Relaxed surfaces of Bi2TeS2 (Pnma)

Miller indices refer to the conventional cell with roughly a = 12.2 Å, b = 4.1 Å, c = 11.7 Å. A slab's termination, or an adsorbate's site, needn't be the most stable one. Unless it was free, the lattice is the bulk crystal's, which may come from another functional.

A (100) slab (8 Bi, 8 S and 4 Te atoms), relaxed in RPBE with the first 8 atoms held:
20
Lattice="4.103 0 0 0 11.5298 0 0 0 25.7358" pbc="T T F"
S 1.026 7.247 10.31
Te 3.077 0.559 11.422
Bi 3.077 5.386 11.49
S 1.026 3.673 12.182
S 3.077 9.438 13.554
Bi 1.026 11.151 14.246
Te 1.026 6.324 14.314
S 3.077 1.482 15.426
S 3.077 7.766 7.038
Te 1.026 11.182 7.548
Bi 1.026 6.211 7.963
S 3.077 4.242 9.089
Bi 3.077 9.691 9.057
Bi 1.026 2.179 9.958
Bi 3.077 7.943 15.777
S 1.026 10.007 16.647
Bi 1.026 3.926 16.679
Bi 3.077 0.446 17.773
Te 3.077 5.417 18.187
S 1.026 2.001 18.698

A (100) slab (8 Bi, 8 S and 4 Te atoms), relaxed in RPBE with the first 13 atoms held:
20
Lattice="4.103 0 0 0 11.5298 0 0 0 25.7358" pbc="T T F"
S 3.077 7.766 5.788
Te 1.026 11.182 6.298
Bi 1.026 6.211 6.713
S 3.077 4.242 7.839
Bi 3.077 9.691 7.807
Bi 1.026 2.179 8.708
S 1.026 7.247 9.06
Te 3.077 0.559 10.172
Bi 3.077 5.386 10.24
S 1.026 3.673 10.932
S 3.077 9.438 12.304
Bi 1.026 11.151 12.996
Te 1.026 6.324 13.064
S 3.077 1.547 14.263
Bi 3.077 7.932 14.541
S 1.026 10.02 15.399
Bi 1.026 3.912 15.462
Bi 3.077 0.457 16.574
Te 3.077 5.434 16.952
S 1.026 2.013 17.504

A (100) slab with H added as an adsorbate (16 Bi, 1 H, 16 S and 8 Te atoms), relaxed in RPBE with the first 26 atoms held:
41
Lattice="8.206 0 0 0 11.5298 0 0 0 25.7358" pbc="T T F"
S 3.077 7.766 5.788
S 7.18 7.766 5.788
Te 1.026 11.182 6.298
Te 5.129 11.182 6.298
Bi 1.026 6.211 6.713
Bi 5.129 6.211 6.713
S 3.077 4.242 7.839
S 7.18 4.242 7.839
Bi 3.077 9.691 7.807
Bi 7.18 9.691 7.807
Bi 1.026 2.179 8.708
Bi 5.129 2.179 8.708
S 1.026 7.247 9.06
S 5.129 7.247 9.06
Te 3.077 0.559 10.172
Te 7.18 0.559 10.172
Bi 3.077 5.386 10.24
Bi 7.18 5.386 10.24
S 1.026 3.673 10.932
S 5.129 3.673 10.932
S 3.077 9.438 12.304
S 7.18 9.438 12.304
Bi 1.026 11.151 12.996
Bi 5.129 11.151 12.996
Te 1.026 6.324 13.064
Te 5.129 6.324 13.064
S 3.045 1.567 14.328
S 7.214 1.567 14.333
Bi 3.107 7.934 14.589
Bi 7.151 7.931 14.597
Bi 1.019 4.136 15.132
Bi 5.127 3.898 15.399
S 1.028 10.001 15.408
S 5.129 10.011 15.462
Bi 3.157 0.366 16.567
Bi 7.102 0.363 16.573
Te 3.046 5.428 16.861
Te 7.206 5.419 16.88
S 5.124 1.98 17.506
S 1.037 1.825 17.866
H 1.042 0.967 18.917

A (100) slab with H added as an adsorbate (16 Bi, 1 H, 16 S and 8 Te atoms), relaxed in RPBE with the first 26 atoms held:
41
Lattice="8.206 0 0 0 11.5298 0 0 0 25.7358" pbc="T T F"
S 3.077 7.766 5.788
S 7.18 7.766 5.788
Te 1.026 11.182 6.298
Te 5.129 11.182 6.298
Bi 1.026 6.211 6.713
Bi 5.129 6.211 6.713
S 3.077 4.242 7.839
S 7.18 4.242 7.839
Bi 3.077 9.691 7.807
Bi 7.18 9.691 7.807
Bi 1.026 2.179 8.708
Bi 5.129 2.179 8.708
S 1.026 7.247 9.06
S 5.129 7.247 9.06
Te 3.077 0.559 10.172
Te 7.18 0.559 10.172
Bi 3.077 5.386 10.24
Bi 7.18 5.386 10.24
S 1.026 3.673 10.932
S 5.129 3.673 10.932
S 3.077 9.438 12.304
S 7.18 9.438 12.304
Bi 1.026 11.151 12.996
Bi 5.129 11.151 12.996
Te 1.026 6.324 13.064
Te 5.129 6.324 13.064
S 3.037 1.565 14.344
S 7.211 1.569 14.333
Bi 3.1 7.937 14.588
Bi 7.156 7.937 14.59
Bi 1.019 4.071 15.092
Bi 5.123 3.862 15.374
S 1.025 9.999 15.41
S 5.137 10.006 15.461
Bi 3.156 0.369 16.597
Bi 7.091 0.374 16.586
Te 3.027 5.359 16.859
Te 7.219 5.36 16.858
S 5.126 1.992 17.506
H 1.083 2.82 17.911
S 1.039 1.49 18.181

A (100) slab with H added as an adsorbate (16 Bi, 1 H, 16 S and 8 Te atoms), relaxed in RPBE with the first 26 atoms held:
41
Lattice="8.206 0 0 0 11.5298 0 0 0 25.7358" pbc="T T F"
S 3.077 7.766 5.788
S 7.18 7.766 5.788
Te 1.026 11.182 6.298
Te 5.129 11.182 6.298
Bi 1.026 6.211 6.713
Bi 5.129 6.211 6.713
S 3.077 4.242 7.839
S 7.18 4.242 7.839
Bi 3.077 9.691 7.807
Bi 7.18 9.691 7.807
Bi 1.026 2.179 8.708
Bi 5.129 2.179 8.708
S 1.026 7.247 9.06
S 5.129 7.247 9.06
Te 3.077 0.559 10.172
Te 7.18 0.559 10.172
Bi 3.077 5.386 10.24
Bi 7.18 5.386 10.24
S 1.026 3.673 10.932
S 5.129 3.673 10.932
S 3.077 9.438 12.304
S 7.18 9.438 12.304
Bi 1.026 11.151 12.996
Bi 5.129 11.151 12.996
Te 1.026 6.324 13.064
Te 5.129 6.324 13.064
S 3.079 1.562 14.26
S 7.181 1.718 14.309
Bi 3.078 8.025 14.486
Bi 7.18 7.901 14.572
Bi 0.964 3.821 15.36
Bi 5.197 3.819 15.362
S 1.027 10.045 15.407
S 5.129 10.045 15.407
Bi 3.08 0.439 16.558
Bi 7.183 0.476 16.573
Te 7.184 5.402 16.889
Te 3.079 5.45 17.005
S 1.029 2.031 17.489
S 5.129 2.03 17.49
H 3.073 4.324 18.248

A (100) slab with H added as an adsorbate (16 Bi, 1 H, 16 S and 8 Te atoms, net moment 0.5 μB), relaxed in RPBE with the first 26 atoms held:
41
Lattice="8.206 0 0 0 11.5298 0 0 0 25.7358" pbc="T T F"
S 3.077 7.766 5.788
S 7.18 7.766 5.788
Te 1.026 11.182 6.298
Te 5.129 11.182 6.298
Bi 1.026 6.211 6.713
Bi 5.129 6.211 6.713
S 3.077 4.242 7.839
S 7.18 4.242 7.839
Bi 3.077 9.691 7.807
Bi 7.18 9.691 7.807
Bi 1.026 2.179 8.708
Bi 5.129 2.179 8.708
S 1.026 7.247 9.06
S 5.129 7.247 9.06
Te 3.077 0.559 10.172
Te 7.18 0.559 10.172
Bi 3.077 5.386 10.24
Bi 7.18 5.386 10.24
S 1.026 3.673 10.932
S 5.129 3.673 10.932
S 3.077 9.438 12.304
S 7.18 9.438 12.304
Bi 1.026 11.151 12.996
Bi 5.129 11.151 12.996
Te 1.026 6.324 13.064
Te 5.129 6.324 13.064
S 3.079 1.567 14.291
S 7.178 1.601 14.279
Bi 3.042 7.946 14.573
Bi 7.178 7.939 14.573
Bi 5.069 4.049 15.331
Bi 0.998 3.95 15.387
S 5.158 10.019 15.405
S 0.962 10.075 15.496
Bi 7.341 0.383 16.506
Bi 3.046 0.474 16.602
Te 7.145 5.449 16.908
Te 3.017 5.531 16.898
S 1.041 2.006 17.503
S 4.888 2.183 17.748
H 3.936 3.002 18.275

A (100) slab (16 Bi, 16 S and 8 Te atoms), relaxed in RPBE with the first 26 atoms held:
40
Lattice="8.206 0 0 0 11.5298 0 0 0 25.7358" pbc="T T F"
S 3.077 7.766 5.788
S 7.18 7.766 5.788
Te 1.026 11.182 6.298
Te 5.129 11.182 6.298
Bi 1.026 6.211 6.713
Bi 5.129 6.211 6.713
S 3.077 4.242 7.839
S 7.18 4.242 7.839
Bi 3.077 9.691 7.807
Bi 7.18 9.691 7.807
Bi 1.026 2.179 8.708
Bi 5.129 2.179 8.708
S 1.026 7.247 9.06
S 5.129 7.247 9.06
Te 3.077 0.559 10.172
Te 7.18 0.559 10.172
Bi 3.077 5.386 10.24
Bi 7.18 5.386 10.24
S 1.026 3.673 10.932
S 5.129 3.673 10.932
S 3.077 9.438 12.304
S 7.18 9.438 12.304
Bi 1.026 11.151 12.996
Bi 5.129 11.151 12.996
Te 1.026 6.324 13.064
Te 5.129 6.324 13.064
S 3.079 1.546 14.268
S 7.178 1.545 14.268
Bi 3.077 7.931 14.543
Bi 7.181 7.93 14.543
S 1.026 10.016 15.396
S 5.128 10.02 15.397
Bi 1.027 3.906 15.456
Bi 5.128 3.905 15.461
Bi 3.078 0.454 16.578
Bi 7.18 0.456 16.579
Te 3.074 5.43 16.947
Te 7.184 5.428 16.947
S 1.026 2.014 17.5
S 5.129 2.014 17.505
